Relaxed structures from a DFT study of interstitial H in amorphous In-Ga oxide (In:Ga = 1:1)

They can include metastable forms and reference structures, such as a clean host or a free molecule. Learned potentials proposed many of the starting structures, and made any amorphous part.

A periodic cell (Ga36HIn36O108, charge -1), relaxed in HSE06:
181
Lattice="13.2648 0 0 0 13.2648 0 0 0 13.2648" pbc="T T T"
In 3.888 0.169 0.072
O 8.021 4.691 0.164
Ga 6.928 3.168 0.327
In 3.29 3.28 0.379
O 1.208 3.698 0.406
O 7.448 11.731 0.529
H 5.941 9.216 0.62
Ga 7.091 6.155 0.782
In 3.971 9.984 0.807
O 8.104 1.881 0.852
In 12.697 2.557 0.934
O 11.889 8.238 0.917
O 9.623 9.866 0.965
O 5.318 3.208 1.135
O 8.242 7.574 1.05
In 7.58 9.606 1.108
O 4.546 11.921 1.343
O 3.329 5.155 1.373
Ga 10.483 11.459 1.368
O 2.903 1.41 1.453
O 10.622 2.652 1.469
O 3.81 8.044 1.51
In 0.636 8.438 1.49
O 1.86 10.197 1.53
In 0.82 12.143 1.546
O 10.313 5.444 1.676
O 13.117 0.715 1.905
Ga 6.286 12.091 1.939
In 10.169 7.682 1.994
O 9.91 12.996 2.203
O 12.143 11.395 2.307
In 1.479 4.815 2.467
O 6.507 5.702 2.491
O 0.692 6.699 2.524
O 13.066 3.616 2.731
O 6.458 0.44 2.758
In 8.403 1.133 2.79
Ga 10.297 3.915 2.81
In 4.905 4.237 2.908
O 7.027 10.677 2.853
Ga 2.517 1.684 3.211
In 11.603 0.287 3.276
O 2.919 3.458 3.308
O 10.57 9.419 3.376
In 4.285 7.675 3.487
O 1.648 12.175 3.483
O 0.302 9.236 3.634
O 4.279 9.871 3.566
O 8.941 2.94 3.73
O 9.086 7.335 3.839
In 2.264 10.172 3.817
Ga 7.329 6.626 3.857
Ga 12.123 10.336 3.911
O 6.223 8.007 4.2
O 5.922 2.957 4.345
O 4.28 5.685 4.263
O 10.992 4.485 4.426
O 3.561 0.87 4.467
In 0.448 7.177 4.548
In 5.574 0.876 4.61
O 1.055 1.622 4.575
O 11.358 1.802 4.625
O 2.496 7.943 4.612
In 6.097 10.156 4.619
O 8.817 0.498 4.832
In 12.828 3.389 4.764
O 1.212 5.192 4.768
O 12.415 12.159 4.813
Ga 9.692 9.083 4.92
Ga 0.805 13.024 4.864
O 7.791 5.407 5.166
In 9.96 6.016 5.334
O 11.813 7.076 5.306
O 6.144 12.27 5.32
Ga 9.608 2.119 5.382
Ga 2.945 5.254 5.452
O 8.266 10.155 5.505
Ga 6.903 3.866 5.595
O 11.463 9.868 5.725
O 2.22 10.169 5.904
In 8.108 12.247 6.068
In 2.642 1.63 6.237
O 7.959 2.645 6.48
O 2.722 3.737 6.544
O 9.589 7.984 6.462
Ga 2.565 8.354 6.485
O 1.681 13.039 6.472
O 5.87 9.347 6.627
O 3.476 6.593 6.729
O 4.647 1.543 6.888
O 12.881 3.886 6.889
O 0.84 7.738 6.891
In 11.717 11.482 6.944
O 5.697 4.37 6.993
In 11.705 8.122 7.083
O 10.355 2.347 7.21
Ga 2.164 11.41 7.201
O 9.955 5.2 7.25
In 7.81 8.838 7.269
O 9.796 12.337 7.302
O 12.141 0.169 7.358
In 5.295 6.333 7.602
Ga 11.204 3.921 7.73
O 3.921 11.697 7.697
Ga 1.27 3.813 7.75
O 7.254 6.865 7.824
Ga 4.765 10.072 7.846
O 7.006 12.326 7.941
Ga 4.967 3.028 7.993
O 3.277 9.013 8.09
O 0.54 11.267 8.092
Ga 10.506 0.703 8.178
O 1.503 2.03 8.203
In 5.228 13.252 8.183
Ga 8.078 2.434 8.347
Ga 8.631 5.756 8.465
Ga 0.889 6.886 8.54
O 11.518 9.75 8.534
O 12.326 6.853 8.609
O 8.416 10.085 8.739
O 1.768 5.275 8.819
In 0.194 0.228 8.852
O 6.325 2.122 8.912
O 8.83 0.887 9.024
Ga 8.306 12.121 9.237
O 8.354 4.067 9.269
O 3.834 3.456 9.411
O 9.565 7.009 9.443
O 11.402 4.187 9.524
O 4.902 6.019 9.616
O 5.29 9.814 9.553
Ga 9.999 9.94 9.617
In 0.069 10.032 9.74
O 4.222 0.661 9.789
O 11.601 1.047 9.765
O 1.43 8.069 9.855
Ga 3.318 5.163 10.013
O 9.985 11.755 10.001
O 1.636 0.157 10.23
In 2.474 1.993 10.228
In 11.364 6.149 10.295
In 3.405 9.235 10.389
O 12.836 11.903 10.724
O 1.859 10.492 10.776
O 7.23 11.713 10.842
In 5.484 1.781 10.92
O 0.698 3.028 10.866
O 7.512 6.004 10.907
In 11.811 2.777 10.98
Ga 8.707 7.468 11.093
Ga 6.193 10.16 11.108
Ga 8.088 4.263 11.194
O 0.001 5.99 11.227
Ga 5.804 6.914 11.194
O 9.716 9.059 11.201
O 6.993 8.448 11.301
O 12.548 8.836 11.288
O 4.039 7.597 11.409
Ga 1.305 12.099 11.418
In 11.044 12.871 11.424
Ga 0.667 7.654 11.524
O 6.715 3.162 11.73
O 2.688 5.015 11.734
O 9.656 3.436 11.943
Ga 0.779 4.49 12.012
O 10.122 6.35 11.999
O 9.124 0.371 12.146
O 3.611 1.975 12.065
O 4.578 10.325 12.065
Ga 7.488 12.82 12.35
O 5.864 0.45 12.48
O 11.544 1.389 12.578
O 12.071 4.133 12.701
In 11.113 9.423 12.668
O 5.634 6.249 12.944
O 1.615 7.731 13.033
O 11.31 11.486 12.98
Ga 9.723 1.869 13.146
O 1.925 12.532 13.061
Ga 10.336 4.881 13.152
In 3.513 6.666 13.217

A periodic cell (Ga36HIn36O108, charge -1), relaxed in r2SCAN:
181
Lattice="13.2648 0 0 0 13.2648 0 0 0 13.2648" pbc="T T T"
In 3.903 0.237 0.081
O 7.919 4.688 0.166
Ga 6.903 3.113 0.341
In 3.311 3.352 0.302
O 1.224 3.719 0.409
O 7.747 11.772 0.618
In 7.505 9.457 0.746
Ga 6.88 6.066 0.79
O 8.108 1.857 0.869
In 12.726 2.541 0.937
O 11.882 8.224 0.965
O 9.553 9.503 1.041
O 5.28 3.125 1.13
O 4.586 12.007 1.322
O 2.87 1.464 1.42
O 3.33 5.192 1.374
In 4.237 9.989 1.38
O 10.644 2.563 1.534
In 0.609 8.483 1.532
O 4.148 7.965 1.551
In 0.916 12.136 1.59
O 10.269 5.384 1.657
O 7.836 7.431 1.681
O 1.967 10.144 1.671
Ga 10.355 11.218 1.661
Ga 6.381 12.072 1.821
In 10.069 7.542 1.85
O 0.005 0.774 1.985
O 12.274 11.413 2.221
O 9.907 12.944 2.286
In 1.455 4.819 2.442
O 6.265 5.642 2.498
O 6.537 10.328 2.469
O 0.761 6.734 2.559
O 12.995 3.667 2.725
O 6.509 0.355 2.75
In 8.434 1.115 2.81
Ga 10.306 3.874 2.845
In 4.827 4.158 2.937
In 11.623 0.345 3.21
Ga 2.437 1.675 3.174
O 2.834 3.454 3.341
O 10.352 10.231 3.425
Ga 7.39 6.784 3.552
In 4.285 7.541 3.579
O 4.191 9.826 3.629
O 1.65 12.16 3.578
O 8.908 2.952 3.732
O 0.183 9.223 3.668
O 9.292 7.569 3.834
In 2.16 10.122 3.926
Ga 12.132 10.497 3.92
O 5.933 2.934 4.326
O 6.213 7.961 4.323
O 3.547 0.877 4.405
O 4.216 5.601 4.353
O 10.949 4.51 4.458
In 5.578 0.845 4.572
O 1.025 1.645 4.609
O 11.319 1.822 4.63
In 0.409 7.167 4.583
O 2.465 7.945 4.648
In 6.095 10.099 4.583
In 12.796 3.435 4.787
O 1.133 5.161 4.815
O 12.378 12.207 4.829
O 8.682 0.564 4.907
O 7.836 5.497 4.898
Ga 9.685 9.215 4.851
Ga 0.76 13.057 4.902
O 6.11 12.183 5.225
O 11.798 7.032 5.349
Ga 9.574 2.154 5.409
In 9.896 6.071 5.356
O 8.161 10.159 5.437
Ga 6.945 3.97 5.471
Ga 2.861 5.217 5.505
O 11.46 9.831 5.703
O 2.075 10.132 6.007
In 8.055 12.225 6.065
In 2.656 1.634 6.189
O 9.577 8.058 6.437
O 7.98 2.795 6.454
Ga 2.543 8.332 6.537
O 1.631 13.067 6.525
O 2.694 3.714 6.594
O 5.852 9.331 6.749
O 4.661 1.547 6.83
O 3.39 6.57 6.773
O 12.829 3.861 6.94
O 5.707 4.413 6.909
O 0.818 7.723 6.932
In 11.651 11.456 6.958
In 11.662 8.114 7.099
Ga 2.13 11.432 7.244
O 12.093 0.163 7.307
O 10.31 2.352 7.275
O 9.895 5.236 7.294
In 7.809 8.795 7.287
O 9.745 12.327 7.297
In 5.282 6.386 7.52
O 3.911 11.724 7.59
Ga 1.215 3.773 7.779
Ga 11.141 3.957 7.778
O 7.261 6.802 7.766
Ga 4.994 3.061 7.915
O 6.945 12.268 7.932
Ga 4.833 10.171 7.976
O 3.392 8.978 8.091
In 5.207 0.01 8.169
Ga 10.499 0.685 8.211
O 1.511 1.997 8.216
O 0.537 11.327 8.212
Ga 8.1 2.449 8.306
O 11.527 9.76 8.532
Ga 8.582 5.748 8.589
Ga 0.82 6.821 8.551
O 12.268 6.806 8.61
In 0.227 0.291 8.737
O 8.44 10.145 8.669
O 6.317 2.097 8.849
O 1.717 5.227 8.841
O 8.791 0.865 8.997
Ga 8.333 12.142 9.191
O 8.38 4.009 9.311
O 3.857 3.422 9.369
O 9.539 7.037 9.511
O 11.389 4.193 9.576
O 4.79 6.086 9.553
Ga 9.987 9.967 9.606
O 4.182 0.597 9.808
O 11.635 0.985 9.772
In 0.009 10.036 9.824
O 4.968 10.324 9.819
O 1.376 8.025 9.858
O 10.057 11.799 9.937
Ga 3.292 5.098 9.972
In 2.487 1.937 10.231
In 3.248 9.101 10.21
O 1.491 0.153 10.304
In 11.331 6.189 10.346
O 6.877 8.38 10.537
O 7.494 5.941 10.803
O 1.863 10.455 10.841
O 7.35 11.669 10.834
In 5.531 1.705 10.884
O 0.725 3.016 10.858
In 11.829 2.723 10.972
Ga 5.774 6.911 11.029
Ga 6.329 10.084 11.052
O 12.772 11.699 11.082
Ga 8.067 4.241 11.238
O 0.015 5.965 11.224
Ga 8.602 7.521 11.158
O 9.671 9.131 11.179
O 12.478 8.722 11.293
O 4.097 7.788 11.46
Ga 1.279 12.064 11.487
In 11.011 12.798 11.534
Ga 0.652 7.623 11.577
O 6.719 3.091 11.737
O 2.718 5.016 11.725
O 3.656 1.982 12.038
O 9.658 3.439 12
Ga 0.787 4.477 12.004
O 9.117 0.452 12.061
O 10.173 6.374 12.095
Ga 7.572 12.765 12.355
O 5.901 0.349 12.457
O 11.567 1.358 12.613
O 12.106 4.091 12.709
H 8.036 7.917 12.688
In 11.068 9.41 12.681
O 5.586 6.213 12.785
O 5.813 9.88 12.85
Ga 10.398 4.853 13.128
O 1.618 7.73 13.08
O 10.901 11.418 13.135
O 1.987 12.508 13.093
Ga 9.731 1.853 13.171
In 3.539 6.736 13.209

A periodic cell (Ga36HIn36O108, charge -1), relaxed in HSE06:
181
Lattice="13.2648 0 0 0 13.2648 0 0 0 13.2648" pbc="T T T"
In 3.888 0.228 0.08
O 7.884 4.689 0.175
In 3.298 3.33 0.335
Ga 6.898 3.111 0.353
O 1.219 3.705 0.391
O 7.733 11.775 0.614
Ga 6.871 6.072 0.802
In 7.503 9.46 0.764
O 8.119 1.871 0.884
In 12.726 2.541 0.934
O 11.864 8.229 0.98
O 9.547 9.506 1.048
O 5.275 3.131 1.143
O 3.311 5.191 1.344
O 4.584 11.994 1.303
O 2.874 1.444 1.431
In 4.224 9.987 1.405
O 10.652 2.589 1.511
In 0.597 8.474 1.535
O 10.257 5.391 1.634
O 4.121 7.972 1.567
In 0.914 12.122 1.594
O 7.831 7.434 1.694
O 1.956 10.127 1.683
Ga 10.382 11.21 1.662
Ga 6.372 12.068 1.811
In 10.055 7.542 1.852
O 13.235 0.748 1.951
O 12.29 11.378 2.209
O 9.929 12.931 2.303
In 1.464 4.832 2.432
O 6.267 5.644 2.51
O 6.53 10.336 2.475
O 0.75 6.735 2.567
O 6.525 0.344 2.749
O 13.045 3.646 2.717
In 8.448 1.091 2.805
Ga 10.278 3.878 2.824
In 4.842 4.16 2.945
In 11.633 0.347 3.215
Ga 2.455 1.688 3.183
O 2.851 3.462 3.299
O 10.37 10.218 3.428
Ga 7.386 6.785 3.564
In 4.284 7.548 3.587
O 4.189 9.831 3.637
O 1.661 12.144 3.568
O 8.919 2.926 3.727
O 0.191 9.221 3.687
O 9.299 7.567 3.836
In 2.16 10.11 3.937
Ga 12.142 10.496 3.921
O 5.937 2.931 4.34
O 4.196 5.605 4.326
O 6.207 7.97 4.317
O 3.564 0.901 4.416
O 10.96 4.536 4.405
In 5.584 0.841 4.55
O 1.041 1.634 4.587
O 11.328 1.832 4.611
In 0.414 7.166 4.587
In 6.096 10.107 4.584
O 2.469 7.943 4.657
In 12.789 3.445 4.762
O 1.14 5.169 4.804
O 12.391 12.216 4.805
O 8.692 0.549 4.904
O 7.847 5.488 4.898
Ga 9.687 9.22 4.85
Ga 0.779 13.052 4.884
O 6.122 12.195 5.217
In 9.915 6.073 5.342
Ga 9.579 2.132 5.404
O 11.811 7.039 5.368
O 8.168 10.17 5.429
Ga 6.956 3.961 5.484
Ga 2.863 5.221 5.499
O 11.464 9.845 5.715
O 2.114 10.125 6.017
In 8.051 12.227 6.071
In 2.654 1.629 6.195
O 9.579 8.066 6.434
O 7.991 2.788 6.466
Ga 2.554 8.319 6.546
O 1.649 13.059 6.5
O 2.677 3.707 6.569
O 5.878 9.385 6.749
O 3.424 6.561 6.757
O 4.639 1.537 6.864
O 12.83 3.862 6.911
O 5.711 4.393 6.925
O 0.834 7.716 6.939
In 11.634 11.456 6.963
In 11.658 8.128 7.101
O 10.336 2.337 7.241
Ga 2.132 11.436 7.242
O 12.099 0.134 7.329
O 9.902 5.223 7.27
In 7.811 8.8 7.277
O 9.741 12.334 7.297
In 5.283 6.347 7.556
O 3.907 11.713 7.626
Ga 1.211 3.769 7.762
Ga 11.146 3.939 7.753
O 7.254 6.807 7.757
Ga 4.988 3.045 7.932
O 6.95 12.311 7.936
Ga 4.827 10.157 7.987
O 3.418 8.94 8.102
In 5.191 0.001 8.185
Ga 10.501 0.691 8.207
O 1.496 1.995 8.209
O 0.556 11.335 8.223
Ga 8.078 2.451 8.322
O 11.532 9.778 8.536
Ga 8.585 5.739 8.553
Ga 0.81 6.832 8.561
O 12.26 6.844 8.623
O 8.449 10.147 8.654
In 0.22 0.286 8.76
O 1.705 5.232 8.819
O 6.309 2.104 8.874
O 8.8 0.88 8.993
Ga 8.328 12.151 9.194
O 8.364 4.022 9.307
O 3.832 3.432 9.358
O 9.527 6.998 9.506
O 11.393 4.168 9.552
O 4.777 6.085 9.571
Ga 9.986 9.98 9.604
O 4.188 0.621 9.814
O 11.636 0.994 9.763
In 0.006 10.066 9.837
O 4.966 10.303 9.829
O 1.37 8.027 9.869
Ga 3.27 5.104 9.965
O 10.041 11.804 9.952
In 2.486 1.947 10.228
In 3.236 9.102 10.214
O 1.502 0.169 10.305
In 11.316 6.148 10.319
O 6.878 8.379 10.561
O 0.728 3.025 10.842
O 7.473 5.943 10.834
O 1.868 10.474 10.825
O 7.34 11.665 10.834
In 5.519 1.709 10.908
In 11.852 2.716 10.961
Ga 5.765 6.921 11.051
Ga 6.321 10.077 11.069
O 12.779 11.749 11.058
Ga 8.051 4.25 11.249
O 13.254 5.972 11.228
Ga 8.602 7.506 11.152
O 9.701 9.1 11.155
O 12.52 8.794 11.338
O 4.083 7.797 11.464
Ga 1.287 12.078 11.482
In 11.001 12.798 11.546
Ga 0.636 7.626 11.58
O 6.723 3.076 11.748
O 2.691 5.038 11.706
O 9.642 3.458 12.006
Ga 0.793 4.482 11.992
O 9.108 0.448 12.074
O 3.644 1.985 12.05
O 10.187 6.357 12.068
Ga 7.561 12.761 12.352
O 5.885 0.339 12.455
O 11.551 1.366 12.593
O 12.11 4.075 12.691
H 8.066 7.918 12.702
In 11.052 9.394 12.685
O 5.573 6.252 12.81
O 5.826 9.874 12.867
Ga 10.423 4.855 13.113
O 1.597 7.716 13.088
O 10.902 11.401 13.126
O 1.981 12.495 13.099
Ga 9.724 1.872 13.155
In 3.526 6.749 13.214

A periodic cell (Ga36HIn36O108, charge -1), relaxed in r2SCAN:
181
Lattice="13.2648 0 0 0 13.2648 0 0 0 13.2648" pbc="T T T"
In 3.511 6.729 0
In 3.838 0.224 0.073
Ga 6.939 3.16 0.376
In 3.295 3.331 0.395
O 1.197 3.697 0.447
O 8.015 4.665 0.424
O 7.674 11.938 0.726
O 8.084 1.764 0.763
Ga 7.007 6.144 0.823
O 11.848 8.282 0.833
In 12.675 2.545 0.927
O 8.065 7.658 0.929
In 7.517 9.703 0.87
O 9.584 9.806 0.898
O 5.313 3.191 1.175
O 10.579 2.708 1.391
O 3.331 5.197 1.434
In 4.163 10.021 1.354
Ga 10.475 11.393 1.375
O 4.537 12.042 1.378
O 2.83 1.42 1.451
In 0.565 8.454 1.48
In 0.859 12.147 1.546
O 4.064 8.005 1.583
O 1.92 10.169 1.598
O 10.346 5.515 1.673
O 13.118 0.713 1.884
In 10.073 7.762 1.896
Ga 6.296 12.172 1.955
O 12.186 11.352 2.247
O 9.947 12.938 2.247
In 1.463 4.787 2.494
O 0.707 6.688 2.5
O 6.349 5.869 2.554
O 6.637 10.474 2.635
O 13.013 3.609 2.741
O 6.483 0.481 2.812
In 8.457 1.115 2.754
Ga 10.297 3.952 2.777
In 4.868 4.253 2.949
Ga 2.522 1.64 3.234
In 11.648 0.249 3.294
O 2.899 3.426 3.315
O 10.513 9.504 3.309
O 1.672 12.211 3.495
In 4.3 7.604 3.602
O 0.242 9.176 3.586
O 4.221 9.888 3.615
O 8.935 2.956 3.663
O 9.03 7.393 3.761
In 2.171 10.156 3.835
Ga 7.281 6.707 3.916
Ga 12.103 10.32 3.885
O 5.903 3.014 4.383
O 10.966 4.444 4.438
O 4.285 5.645 4.406
O 6.166 8.033 4.446
O 3.612 0.849 4.471
In 0.43 7.139 4.527
O 1.07 1.578 4.629
O 11.348 1.782 4.617
O 2.478 7.931 4.631
In 5.641 0.932 4.689
In 6.131 10.189 4.697
O 8.773 0.553 4.848
In 12.829 3.348 4.781
O 1.218 5.166 4.808
O 12.445 12.108 4.793
Ga 9.669 9.104 4.878
Ga 0.838 12.968 4.947
O 7.802 5.424 5.134
Ga 9.596 2.175 5.337
In 9.939 6.032 5.266
O 11.796 7.056 5.256
O 6.208 12.301 5.348
O 8.303 10.236 5.421
Ga 6.853 3.948 5.633
Ga 2.926 5.281 5.579
O 11.457 9.835 5.681
O 1.921 10.163 5.861
In 8.156 12.267 6.125
In 2.7 1.567 6.253
O 9.576 7.964 6.385
O 7.945 2.705 6.458
Ga 2.474 8.394 6.491
O 2.765 3.704 6.594
O 1.724 12.964 6.562
O 6.079 9.66 6.782
O 4.721 1.527 6.899
O 12.912 3.837 6.906
O 3.409 6.667 6.857
O 0.791 7.69 6.892
In 11.77 11.445 6.917
O 5.681 4.425 7.063
In 11.681 8.083 7.06
O 12.223 0.194 7.216
O 10.351 2.374 7.183
O 10.002 5.196 7.191
O 9.892 12.383 7.248
Ga 2.246 11.249 7.279
In 7.972 8.943 7.5
O 4.037 11.711 7.522
Ga 11.233 3.936 7.723
Ga 1.292 3.734 7.771
In 5.297 6.404 7.763
O 7.331 6.853 7.778
Ga 4.986 3.024 8.009
O 3.023 9.43 8.014
Ga 10.601 0.719 8.076
Ga 4.861 10.093 8.059
O 0.529 11.232 8.125
O 7.128 12.315 8.1
O 1.55 1.958 8.215
In 5.267 13.199 8.219
Ga 8.098 2.488 8.303
Ga 8.68 5.76 8.365
Ga 0.863 6.761 8.505
O 11.442 9.73 8.486
O 12.304 6.751 8.568
In 0.308 0.168 8.693
O 5.14 8.251 8.81
O 6.366 2.111 8.928
O 1.765 5.174 8.859
O 8.932 1.006 9.04
O 8.348 4.102 9.229
Ga 9.702 9.888 9.348
O 3.831 3.335 9.446
O 9.6 6.923 9.45
H 5.931 8.302 9.391
O 11.403 4.157 9.528
Ga 8.293 12.538 9.511
O 11.671 0.956 9.696
In 13.227 9.97 9.724
O 4.25 0.598 9.844
O 4.925 5.789 9.8
O 1.463 7.918 9.822
O 9.877 11.682 9.896
O 4.901 10.511 9.957
Ga 3.295 5.014 10.079
O 1.628 0.015 10.209
In 3.284 9.057 10.171
In 2.469 1.864 10.257
In 11.395 6.147 10.335
O 12.784 11.758 10.801
In 5.481 1.808 10.935
In 11.858 2.715 10.928
O 0.733 2.971 10.895
O 6.91 8.413 10.863
O 1.779 10.299 10.886
Ga 8.705 7.439 11.038
O 7.287 11.76 10.971
Ga 8.081 4.236 11.113
O 7.529 5.986 11.071
O 9.569 9.111 11.081
O 0.045 5.938 11.213
Ga 5.758 6.835 11.213
O 12.454 8.638 11.172
Ga 6.226 10.177 11.197
In 11.027 12.819 11.349
Ga 1.271 11.971 11.417
Ga 0.685 7.612 11.523
O 4.109 7.783 11.523
O 6.726 3.182 11.765
O 2.69 4.993 11.811
O 9.087 0.445 11.943
O 9.617 3.498 11.941
Ga 0.77 4.452 12.045
O 3.602 1.998 12.081
O 10.153 6.419 12.051
O 5.837 0.46 12.522
O 11.512 1.358 12.532
In 11.043 9.407 12.521
Ga 7.503 12.918 12.477
O 12.069 4.107 12.668
O 5.574 6.166 12.945
O 11.182 11.466 12.936
O 5.777 9.973 12.994
O 1.924 12.502 13.029
Ga 9.709 1.892 13.06
O 1.598 7.718 13.058
Ga 10.336 4.902 13.161

A periodic cell (Ga36HIn36O108, charge -1), relaxed in HSE06:
181
Lattice="13.2648 0 0 0 13.2648 0 0 0 13.2648" pbc="T T T"
In 3.83 0.217 0.074
Ga 6.933 3.161 0.389
In 3.282 3.304 0.444
O 1.196 3.686 0.428
O 7.976 4.673 0.423
O 7.666 11.94 0.723
O 8.099 1.786 0.786
Ga 6.995 6.155 0.832
O 11.832 8.287 0.845
In 12.686 2.549 0.93
In 7.517 9.704 0.89
O 9.578 9.809 0.915
O 8.058 7.666 0.965
O 5.309 3.193 1.192
O 10.601 2.709 1.39
O 3.315 5.199 1.404
In 4.158 10.016 1.37
Ga 10.476 11.397 1.37
O 4.54 12.027 1.355
O 2.834 1.394 1.464
In 0.554 8.447 1.481
O 10.331 5.508 1.648
O 4.053 8.008 1.59
O 1.913 10.157 1.607
In 0.866 12.137 1.554
O 13.104 0.696 1.857
In 10.063 7.763 1.904
Ga 6.289 12.168 1.945
O 12.188 11.339 2.231
O 9.953 12.928 2.269
In 1.478 4.807 2.495
O 0.694 6.691 2.505
O 6.356 5.862 2.565
O 6.631 10.48 2.638
O 13.078 3.584 2.741
O 6.492 0.467 2.813
In 8.46 1.097 2.758
Ga 10.265 3.951 2.756
In 4.886 4.25 2.959
Ga 2.522 1.649 3.242
In 11.661 0.25 3.282
O 2.917 3.427 3.261
O 10.525 9.481 3.322
O 1.675 12.192 3.493
In 4.3 7.607 3.601
O 0.247 9.176 3.591
O 4.219 9.886 3.617
O 8.943 2.932 3.664
O 9.04 7.376 3.771
In 2.172 10.143 3.84
Ga 7.286 6.699 3.926
Ga 12.107 10.319 3.876
O 5.907 3.005 4.404
O 10.977 4.468 4.386
O 4.271 5.647 4.38
O 6.165 8.032 4.43
O 3.619 0.875 4.481
In 0.435 7.14 4.527
O 1.078 1.568 4.617
O 11.346 1.781 4.593
O 2.481 7.93 4.634
In 5.64 0.921 4.674
In 6.138 10.183 4.696
In 12.81 3.345 4.757
O 1.237 5.183 4.793
O 12.451 12.117 4.772
O 8.754 0.546 4.857
Ga 9.676 9.108 4.887
Ga 0.85 12.962 4.938
O 7.81 5.411 5.133
Ga 9.594 2.149 5.337
In 9.958 6.031 5.264
O 11.816 7.051 5.283
O 6.213 12.299 5.331
O 8.309 10.24 5.412
Ga 2.933 5.291 5.577
Ga 6.859 3.94 5.651
O 11.467 9.846 5.683
O 1.954 10.158 5.865
In 8.143 12.259 6.129
In 2.699 1.565 6.259
O 9.59 7.969 6.386
O 7.955 2.711 6.485
Ga 2.483 8.385 6.495
O 1.734 12.961 6.549
O 2.751 3.701 6.569
O 3.44 6.665 6.843
O 6.102 9.679 6.786
O 4.702 1.52 6.929
O 12.909 3.829 6.875
O 0.805 7.69 6.903
In 11.757 11.445 6.915
O 5.678 4.416 7.076
In 11.688 8.095 7.063
O 12.218 0.165 7.233
O 10.375 2.349 7.154
O 10.006 5.176 7.179
O 9.882 12.381 7.242
Ga 2.25 11.247 7.282
In 7.974 8.921 7.502
O 4.036 11.701 7.552
Ga 1.287 3.738 7.746
Ga 11.234 3.911 7.702
In 5.304 6.395 7.782
O 7.337 6.834 7.761
Ga 4.978 3.018 8.024
O 3.041 9.411 8.016
Ga 10.594 0.711 8.077
Ga 4.869 10.079 8.062
O 0.545 11.246 8.136
O 7.111 12.349 8.098
O 1.542 1.964 8.204
In 5.242 13.198 8.239
Ga 8.072 2.485 8.328
Ga 8.68 5.737 8.352
Ga 0.858 6.778 8.519
O 11.453 9.746 8.485
O 12.302 6.787 8.583
In 0.31 0.176 8.691
O 1.751 5.181 8.833
O 5.177 8.249 8.8
O 8.927 1.006 9.036
O 6.351 2.122 8.957
O 8.348 4.098 9.244
Ga 9.71 9.889 9.349
O 3.808 3.351 9.438
O 9.597 6.893 9.438
H 5.95 8.307 9.396
O 11.417 4.127 9.508
Ga 8.283 12.537 9.504
O 11.667 0.953 9.69
In 13.221 10.011 9.741
O 4.903 5.809 9.805
O 1.472 7.911 9.843
O 4.245 0.621 9.856
O 9.863 11.682 9.898
O 4.906 10.49 9.962
Ga 3.273 5.029 10.066
O 1.603 0.056 10.224
In 3.276 9.067 10.172
In 2.47 1.883 10.26
In 11.384 6.103 10.306
O 1.791 10.337 10.85
O 12.784 11.784 10.821
In 11.887 2.701 10.92
O 0.739 2.987 10.878
O 6.915 8.414 10.858
In 5.468 1.812 10.961
Ga 8.71 7.427 11.016
O 7.278 11.76 10.965
Ga 8.069 4.245 11.136
O 7.519 5.991 11.076
O 9.59 9.088 11.07
O 0.011 5.948 11.225
Ga 5.749 6.854 11.217
O 12.49 8.707 11.209
Ga 6.225 10.168 11.206
In 11.013 12.825 11.349
Ga 1.276 11.992 11.415
Ga 0.671 7.615 11.527
O 4.105 7.807 11.524
O 6.726 3.17 11.777
O 2.66 5.034 11.784
O 9.076 0.45 11.955
O 9.606 3.516 11.96
Ga 0.78 4.462 12.033
O 10.164 6.402 12.019
O 3.594 2.006 12.099
O 5.827 0.45 12.521
O 11.501 1.365 12.513
In 11.033 9.405 12.53
Ga 7.497 12.909 12.47
O 12.076 4.09 12.655
O 11.137 11.461 12.92
O 5.568 6.208 12.951
O 5.796 9.966 13.005
O 1.927 12.488 13.037
Ga 9.707 1.907 13.056
Ga 10.372 4.907 13.14
O 1.583 7.716 13.063
In 3.502 6.741 13.26
